Relaxed structures from a DFT study of a Si dangling bond (backed by two Si and one O) near the interface of SiO2 on Si(001) (model 3)

They can include metastable forms and reference structures, such as a clean host or a free molecule. Learned potentials proposed many of the starting structures, and made any amorphous part.

A reaction's end (H6O69Si133, charge +1, net moment 1 μB), relaxed in r2SCAN:
208
Lattice="10.8886 0 0 0 10.8886 0 0.5359 0.1607 30.0152" pbc="T T T"
O 2.871 7.998 0.06
O 8.332 2.667 0.228
Si 3.955 9.136 0.541
Si 4.298 4.087 0.647
Si 1.65 7.019 0.6
Si 7.553 7.429 0.734
Si 7.256 1.534 0.759
Si 9.448 3.749 0.773
Si 9.277 9.181 0.791
Si 1.012 0.964 0.929
Si 2.818 5.404 1.908
Si 8.388 5.532 1.925
Si 5.634 8.185 1.932
Si 2.61 10.566 1.852
Si 5.729 2.827 2.017
Si 0.158 8.182 2.013
Si 8.33 10.865 2.125
Si 0.071 2.657 2.166
H 3.77 0.672 2.42
Si 4.264 6.756 3.278
Si 1.515 4.08 3.36
Si 7.044 4.2 3.384
Si 9.755 6.763 3.395
Si 6.877 9.557 3.413
Si 9.665 1.29 3.527
Si 1.462 9.458 3.512
Si 4.486 1.571 3.557
Si 5.601 5.463 4.732
Si 2.928 8.099 4.728
Si 8.312 8.151 4.7
Si 2.861 2.747 4.761
Si 8.326 2.754 4.774
Si 0.189 5.417 4.78
Si 0.151 10.857 4.854
Si 5.626 10.89 4.853
Si 1.529 1.353 6.141
Si 4.257 4.1 6.115
Si 9.705 4.072 6.14
Si 1.557 6.78 6.124
Si 6.962 6.817 6.105
Si 4.213 9.509 6.127
Si 9.65 9.483 6.138
Si 6.985 1.401 6.165
Si 0.166 2.709 7.502
Si 5.598 2.74 7.492
Si 2.899 5.438 7.503
Si 8.323 5.44 7.462
Si 0.161 8.136 7.464
Si 5.603 8.174 7.479
Si 2.868 10.874 7.49
Si 8.332 10.888 7.501
Si 4.229 1.369 8.82
Si 1.535 4.064 8.848
Si 6.973 4.092 8.847
Si 9.694 6.78 8.824
Si 1.496 9.511 8.837
Si 6.943 9.544 8.847
Si 9.691 1.352 8.874
Si 4.255 6.814 8.862
Si 2.898 2.715 10.209
Si 8.316 2.725 10.223
Si 5.623 5.447 10.212
Si 11.05 5.416 10.184
Si 8.316 8.146 10.152
Si 2.866 8.175 10.207
Si 5.571 10.924 10.187
Si 11.047 10.866 10.218
Si 1.522 6.762 11.544
Si 9.645 9.488 11.524
Si 1.543 1.344 11.556
Si 6.899 1.394 11.572
Si 4.268 4.082 11.569
Si 9.701 4.082 11.576
Si 6.988 6.809 11.565
Si 4.212 9.582 11.553
Si 5.599 8.215 12.842
Si 8.23 10.836 12.832
Si 11.079 2.701 12.892
Si 2.925 5.442 12.919
Si 10.976 8.075 12.852
Si 5.587 2.768 13.013
Si 8.345 5.446 12.95
Si 2.873 10.915 12.981
Si 9.609 1.307 14.09
Si 1.443 9.423 14.144
Si 4.296 6.885 14.226
Si 1.581 4.05 14.258
Si 6.905 9.521 14.279
Si 4.225 1.408 14.405
Si 6.989 4.154 14.372
Si 9.683 6.786 14.36
Si 10.902 10.747 15.399
Si 2.82 8.163 15.534
Si 8.396 2.669 15.559
Si 11.117 5.383 15.62
Si 5.781 5.757 15.67
Si 8.283 8.194 15.663
Si 5.598 10.899 15.697
Si 3.068 2.969 15.783
O 1.093 0.899 16.067
Si 10.128 3.638 16.812
Si 4.234 4.629 16.889
Si 1.803 6.557 16.92
Si 3.999 9.632 16.885
Si 9.426 9.759 16.929
Si 7.281 1.144 16.951
Si 0.843 1.993 17.239
O 2.358 2.591 17.27
Si 6.923 7.133 17.266
O 3.029 5.605 17.448
O 8.363 10.902 17.457
H 3.091 10.564 17.611
O 6.766 1.992 18.245
O 5.032 4.006 18.161
H 9.727 4.01 18.181
O 1.085 7.202 18.229
O 10.007 8.991 18.255
Si 5.365 8.531 18.371
O 11.202 1.156 18.518
Si 6.325 3.402 18.905
O 7.568 4.454 18.927
O 9.561 6.43 18.961
Si 10.622 7.666 18.974
Si 7.984 6.024 19.141
O 5.955 9.825 19.217
O 4.749 7.508 19.507
Si 10.896 1.207 20.102
O 9.3 1.143 20.436
O 5.849 3.114 20.404
O 11.031 8.106 20.474
O 0.63 2.59 20.625
O 4.634 0.795 20.748
O 7.694 6.347 20.722
Si 5.609 10.401 20.699
O 0.679 10.762 20.746
O 3.228 2.965 20.936
Si 4.52 7.668 21.11
Si 4.682 2.348 21.211
O 1.561 4.951 21.343
O 7.003 10.868 21.337
O 2.994 7.259 21.446
Si 10.91 9.43 21.397
Si 1.755 3.333 21.505
O 4.867 9.204 21.51
Si 8.56 0.239 21.573
O 9.327 9.704 21.637
O 5.473 6.69 21.965
Si 6.971 6.129 22.162
Si 2.288 6.059 22.268
O 6.941 4.57 22.619
O 5.122 2.558 22.76
O 0.755 9.168 22.804
O 8.687 0.995 22.986
O 1.515 2.805 23.012
O 3.433 5.251 23.084
O 1.278 6.659 23.369
O 7.657 6.985 23.359
Si 6.142 3.524 23.575
H 1.993 3.206 23.744
Si 0.628 8.023 23.929
O 9.985 7.716 24.252
Si 8.021 1.222 24.427
O 7.133 2.57 24.414
Si 3.874 5.129 24.622
O 5.307 4.398 24.659
Si 8.532 7.239 24.693
O 7.123 10.812 24.858
O 2.725 4.181 25.277
O 3.972 6.579 25.321
O 1.35 8.52 25.269
O 9.258 1.469 25.431
O 8.631 5.85 25.538
O 7.941 8.411 25.655
O 5.418 8.805 25.713
H 2.84 10.544 25.66
Si 6.842 9.579 25.878
O 0.67 2.734 26.098
Si 2.145 9.437 26.325
Si 4.497 7.655 26.41
Si 10.064 2.275 26.553
Si 1.956 3.589 26.561
O 9.261 3.629 26.945
Si 8.868 5.201 26.995
O 3.228 8.442 27.046
O 2.974 2.617 27.357
O 1.09 10.052 27.393
O 6.879 10.243 27.372
O 5.168 4.106 27.478
O 1.556 4.852 27.486
O 5.315 6.804 27.539
O 10.07 6.023 27.749
O 10.212 1.204 27.766
O 7.501 5.332 27.846
O 5.233 1.434 27.856
Si 4.4 2.8 28.077
Si 5.917 5.41 28.107
Si 11.139 10.95 28.426
Si 6.101 0.219 28.488
Si 0.513 5.506 28.52
O 1.292 6.67 29.335
H 7.763 7.335 29.325
O 10.235 9.952 29.332
O 5.1 10.1 29.282
O 1.313 0.886 29.358
O 7.168 0.886 29.504
O 10.924 4.344 29.537
O 4.156 3.113 29.666
O 5.666 5.316 29.718

A reaction's end (H6O69Si133, charge +1, net moment 1 μB), relaxed in HSE06:
208
Lattice="10.8886 0 0 0 10.8886 0 0.5359 0.1607 30.0152" pbc="T T T"
O 2.823 8.184 0.183
O 8.325 2.702 0.281
Si 4.409 4.113 0.625
Si 1.667 7.092 0.611
Si 3.943 9.306 0.636
Si 1.292 1.266 0.71
Si 9.15 9.098 0.746
Si 7.253 1.556 0.776
Si 9.442 3.771 0.845
Si 7.464 7.371 0.785
Si 2.836 5.412 1.867
Si 2.83 0.021 1.984
Si 8.328 5.514 1.993
Si 0.095 8.202 1.981
Si 5.589 8.202 1.961
Si 5.673 2.766 2.062
Si 8.308 10.838 2.11
Si 0.065 2.611 2.181
Si 4.229 1.379 3.33
Si 1.499 4.085 3.325
Si 4.229 6.762 3.271
Si 6.981 4.157 3.401
Si 9.722 6.788 3.386
Si 1.459 9.56 3.351
Si 6.849 9.562 3.416
Si 9.639 1.267 3.515
Si 2.862 2.734 4.704
Si 0.173 5.429 4.747
Si 5.563 5.468 4.738
Si 2.858 8.149 4.653
Si 8.286 8.164 4.704
Si 5.537 0.04 4.773
Si 8.296 2.735 4.769
Si 0.148 10.841 4.827
Si 1.506 1.373 6.092
Si 6.92 1.389 6.111
Si 4.214 4.093 6.078
Si 9.686 4.074 6.098
Si 1.525 6.811 6.07
Si 6.934 6.821 6.087
Si 4.18 9.517 6.065
Si 9.633 9.494 6.114
Si 8.304 5.439 7.437
Si 0.137 8.142 7.445
Si 5.561 8.184 7.446
Si 2.843 10.882 7.45
Si 0.141 2.714 7.473
Si 5.568 2.747 7.463
Si 2.867 5.454 7.459
Si 8.288 10.897 7.462
Si 4.202 1.373 8.782
Si 9.653 1.36 8.83
Si 1.508 4.079 8.806
Si 6.947 4.094 8.811
Si 4.221 6.819 8.823
Si 9.669 6.784 8.794
Si 1.474 9.523 8.8
Si 6.911 9.548 8.809
Si 8.288 8.15 10.122
Si 2.873 2.726 10.173
Si 8.288 2.73 10.198
Si 11.027 5.424 10.161
Si 5.597 5.454 10.178
Si 2.839 8.183 10.181
Si 5.546 10.931 10.16
Si 11.017 10.874 10.181
Si 1.516 1.352 11.511
Si 6.873 1.399 11.545
Si 4.245 4.088 11.532
Si 9.673 4.089 11.541
Si 1.499 6.772 11.517
Si 6.961 6.815 11.529
Si 9.622 9.494 11.488
Si 4.186 9.588 11.519
Si 10.956 8.089 12.831
Si 5.575 8.221 12.813
Si 8.211 10.838 12.806
Si 11.056 2.707 12.855
Si 2.908 5.449 12.89
Si 8.319 5.454 12.918
Si 2.847 10.925 12.947
Si 5.559 2.775 12.988
Si 9.595 1.314 14.055
Si 1.429 9.438 14.124
Si 1.558 4.054 14.216
Si 4.277 6.891 14.199
Si 6.881 9.523 14.249
Si 6.963 4.164 14.337
Si 9.655 6.794 14.324
Si 4.196 1.41 14.375
Si 10.874 10.752 15.379
Si 8.377 2.676 15.514
Si 2.814 8.175 15.515
Si 11.099 5.391 15.572
Si 5.76 5.764 15.649
Si 8.245 8.187 15.638
Si 5.577 10.902 15.667
Si 3.035 2.973 15.751
O 1.045 0.884 16.097
Si 10.104 3.652 16.761
Si 7.261 1.155 16.91
Si 4.209 4.629 16.858
Si 1.783 6.562 16.879
Si 4.003 9.631 16.882
Si 9.39 9.755 16.891
Si 0.81 2.012 17.236
O 2.325 2.605 17.232
Si 6.903 7.13 17.259
O 3.004 5.608 17.404
O 8.338 10.909 17.408
H 3.087 10.566 17.588
O 5.012 4.01 18.124
H 9.688 4.048 18.116
O 6.745 2.008 18.197
O 1.055 7.206 18.178
O 9.983 8.988 18.207
Si 5.371 8.541 18.389
O 11.176 1.238 18.551
Si 6.302 3.407 18.875
O 7.546 4.456 18.893
O 9.548 6.442 18.941
Si 10.608 7.678 18.94
Si 7.979 6.015 19.133
O 5.977 9.823 19.232
O 4.768 7.52 19.528
Si 10.911 1.24 20.142
O 5.831 3.119 20.372
O 11.041 8.131 20.425
O 9.326 1.178 20.514
O 0.665 2.601 20.687
O 7.717 6.303 20.719
Si 5.649 10.399 20.719
O 0.695 10.771 20.731
O 4.665 0.786 20.752
O 3.251 2.951 21.02
Si 4.566 7.667 21.136
Si 4.713 2.333 21.227
O 1.593 4.956 21.422
Si 10.932 9.434 21.376
O 7.039 10.879 21.358
O 3.046 7.249 21.48
O 4.915 9.201 21.532
Si 8.593 0.239 21.625
Si 1.782 3.337 21.579
O 9.353 9.701 21.626
O 5.533 6.695 21.979
Si 7.018 6.104 22.174
Si 2.336 6.071 22.326
O 6.969 4.55 22.64
O 5.218 2.506 22.756
O 0.783 9.162 22.775
O 8.743 0.93 23.067
O 1.526 2.811 23.079
O 3.479 5.251 23.125
O 1.356 6.704 23.433
O 7.741 6.942 23.356
Si 6.199 3.484 23.595
H 1.968 3.232 23.821
Si 0.673 8.069 23.952
O 10.034 7.742 24.273
O 7.211 2.552 24.438
Si 8.088 1.197 24.507
O 5.325 4.324 24.669
Si 3.922 5.106 24.657
Si 8.596 7.212 24.701
O 7.181 10.802 24.944
O 2.737 4.211 25.322
O 4.066 6.552 25.344
O 1.368 8.636 25.277
O 9.314 1.435 25.535
O 8.738 5.816 25.529
O 7.953 8.358 25.658
O 5.441 8.816 25.744
Si 6.885 9.545 25.927
H 2.844 10.603 25.882
O 0.761 2.678 26.174
Si 4.544 7.646 26.433
Si 2.152 9.435 26.436
Si 10.157 2.228 26.647
Si 2.037 3.558 26.617
O 9.366 3.607 26.999
Si 8.979 5.185 26.995
O 3.245 8.385 27.058
O 3.13 2.615 27.338
O 5.316 4.135 27.436
O 6.928 10.165 27.436
O 1.631 4.758 27.611
O 5.394 6.82 27.553
O 1.103 9.95 27.564
O 10.19 6.018 27.711
O 5.375 1.434 27.772
O 7.614 5.366 27.838
O 10.353 1.178 27.878
Si 4.575 2.813 28.019
Si 6.032 5.437 28.103
Si 6.16 0.215 28.5
Si 0.583 5.515 28.566
Si 11.026 10.759 28.569
O 9.923 9.733 29.193
O 1.388 6.705 29.31
O 5.114 10.181 29.329
H 7.712 7.282 29.373
O 7.22 0.911 29.5
O 4.403 3.12 29.606
O 10.911 4.454 29.642
H 2.379 2.357 29.743
O 5.779 5.348 29.714
O 0.947 0.331 29.893

A reaction's end (H6O69Si133, charge +1, net moment 1 μB), relaxed in HSE06:
208
Lattice="10.8886 0 0 0 10.8886 0 0.5359 0.1607 30.0152" pbc="T T T"
O 2.817 8.127 0.153
O 8.296 2.694 0.273
Si 4.134 9 0.461
Si 4.336 4.092 0.643
Si 1.635 7.044 0.633
Si 1.373 1.387 0.738
Si 7.229 1.549 0.786
Si 9.422 3.763 0.828
Si 7.543 7.369 0.771
Si 9.201 9.142 0.775
H 3.593 10.231 1.348
Si 2.811 5.399 1.896
Si 8.348 5.505 1.987
Si 5.665 8.11 1.994
Si 0.107 8.195 1.999
Si 5.653 2.775 2.05
Si 8.3 10.853 2.116
Si 0.049 2.647 2.179
Si 2.648 0.219 2.277
Si 4.221 6.736 3.3
Si 4.258 1.46 3.441
Si 1.48 4.094 3.367
Si 6.976 4.161 3.401
Si 9.716 6.787 3.406
Si 6.842 9.583 3.426
Si 9.645 1.268 3.523
Si 1.427 9.498 3.45
Si 2.882 8.13 4.695
Si 8.272 8.168 4.707
Si 5.537 0.037 4.81
Si 8.295 2.74 4.76
Si 2.84 2.777 4.769
Si 0.158 5.438 4.776
Si 5.567 5.456 4.752
Si 0.127 10.852 4.859
Si 1.497 1.375 6.13
Si 6.93 1.397 6.132
Si 4.214 4.115 6.13
Si 9.672 4.074 6.119
Si 1.524 6.804 6.107
Si 6.929 6.824 6.104
Si 4.179 9.518 6.106
Si 9.614 9.494 6.141
Si 8.295 5.442 7.447
Si 5.568 2.747 7.478
Si 11.018 2.719 7.49
Si 2.863 5.465 7.496
Si 11.017 8.147 7.455
Si 5.564 8.183 7.465
Si 2.836 10.885 7.47
Si 8.283 10.902 7.481
Si 4.201 1.374 8.802
Si 1.5 4.079 8.83
Si 6.943 4.097 8.83
Si 9.666 6.784 8.808
Si 1.466 9.525 8.82
Si 6.908 9.552 8.831
Si 9.648 1.363 8.854
Si 4.22 6.829 8.854
Si 8.287 8.152 10.13
Si 2.869 2.726 10.183
Si 8.284 2.734 10.208
Si 11.021 5.426 10.171
Si 5.594 5.456 10.19
Si 2.834 8.191 10.194
Si 5.542 10.932 10.171
Si 11.012 10.878 10.193
Si 1.514 1.353 11.527
Si 4.241 4.089 11.545
Si 1.495 6.774 11.528
Si 6.96 6.817 11.541
Si 9.619 9.495 11.501
Si 4.182 9.593 11.535
Si 6.87 1.401 11.556
Si 9.671 4.091 11.555
Si 10.953 8.089 12.835
Si 5.573 8.223 12.815
Si 8.207 10.841 12.81
Si 11.054 2.71 12.86
Si 2.904 5.452 12.894
Si 8.316 5.456 12.924
Si 5.557 2.776 12.991
Si 2.845 10.927 12.957
Si 9.593 1.314 14.06
Si 1.426 9.436 14.129
Si 1.556 4.056 14.223
Si 4.276 6.892 14.202
Si 6.962 4.164 14.343
Si 9.654 6.794 14.33
Si 6.878 9.524 14.253
Si 4.196 1.413 14.382
Si 10.874 10.754 15.378
Si 8.374 2.677 15.516
Si 2.813 8.175 15.516
Si 11.097 5.392 15.577
Si 5.758 5.764 15.648
Si 8.247 8.192 15.637
Si 5.576 10.903 15.669
Si 3.036 2.976 15.752
O 1.052 0.885 16.089
Si 10.104 3.65 16.764
Si 7.261 1.155 16.91
Si 4.207 4.631 16.858
Si 1.783 6.562 16.879
Si 4 9.633 16.882
Si 9.39 9.759 16.891
Si 0.814 2.01 17.227
O 2.327 2.606 17.235
Si 6.902 7.133 17.253
O 3.004 5.61 17.41
O 8.338 10.911 17.413
H 3.088 10.567 17.596
O 5.009 4.012 18.128
H 9.691 4.038 18.123
O 6.743 2.007 18.199
O 1.057 7.208 18.18
O 9.981 8.99 18.21
Si 5.37 8.541 18.381
O 11.185 1.226 18.541
Si 6.301 3.408 18.871
O 7.544 4.457 18.896
O 9.547 6.44 18.937
Si 10.605 7.676 18.934
Si 7.976 6.019 19.12
O 5.976 9.82 19.233
O 4.768 7.519 19.523
Si 10.906 1.231 20.126
O 5.83 3.117 20.372
O 11.033 8.125 20.425
O 9.318 1.166 20.486
O 0.65 2.595 20.679
O 7.712 6.315 20.709
Si 5.644 10.397 20.715
O 0.688 10.769 20.731
O 4.661 0.784 20.754
O 3.243 2.944 21.002
Si 4.562 7.667 21.127
Si 4.707 2.334 21.218
O 1.591 4.948 21.405
Si 10.924 9.43 21.37
O 7.032 10.878 21.361
O 3.043 7.245 21.472
O 4.908 9.201 21.532
Si 8.589 0.239 21.605
Si 1.774 3.329 21.561
O 9.346 9.701 21.627
O 5.526 6.697 21.978
Si 7.014 6.111 22.159
Si 2.335 6.06 22.308
O 6.969 4.557 22.628
O 5.199 2.522 22.752
O 0.771 9.154 22.771
O 8.749 0.952 23.04
O 1.523 2.806 23.065
O 3.475 5.241 23.114
O 7.736 6.949 23.346
O 1.354 6.687 23.419
Si 6.193 3.495 23.579
H 1.987 3.215 23.798
Si 0.672 8.05 23.936
O 10.04 7.712 24.277
O 7.202 2.558 24.421
Si 8.076 1.203 24.471
Si 3.924 5.108 24.643
O 5.334 4.339 24.666
Si 8.588 7.213 24.689
O 7.159 10.802 24.88
O 2.755 4.204 25.323
O 4.062 6.559 25.327
O 1.376 8.613 25.26
O 9.285 1.426 25.523
O 8.692 5.828 25.54
O 7.964 8.381 25.636
O 5.451 8.81 25.759
H 2.872 10.584 25.811
Si 6.889 9.561 25.886
O 0.718 2.719 26.113
Si 4.538 7.64 26.424
Si 2.165 9.438 26.391
Si 10.13 2.247 26.611
Si 1.995 3.575 26.592
O 9.325 3.611 26.98
Si 8.927 5.184 26.999
O 3.246 8.394 27.048
O 3.032 2.601 27.363
O 6.959 10.231 27.376
O 5.244 4.093 27.463
O 1.12 9.987 27.505
O 1.583 4.792 27.565
O 5.351 6.796 27.562
O 10.126 6.018 27.739
O 5.273 1.406 27.837
O 7.554 5.332 27.838
O 10.364 1.217 27.85
Si 4.471 2.793 28.056
Si 5.974 5.4 28.108
Si 6.161 0.211 28.469
Si 11.119 10.845 28.534
Si 0.538 5.504 28.558
O 5.165 10.046 29.235
O 1.341 6.679 29.334
O 10.066 9.849 29.266
H 7.726 7.292 29.369
O 7.175 0.891 29.516
O 4.243 3.121 29.634
O 10.897 4.404 29.608
O 1.192 0.521 29.715
O 5.712 5.315 29.717
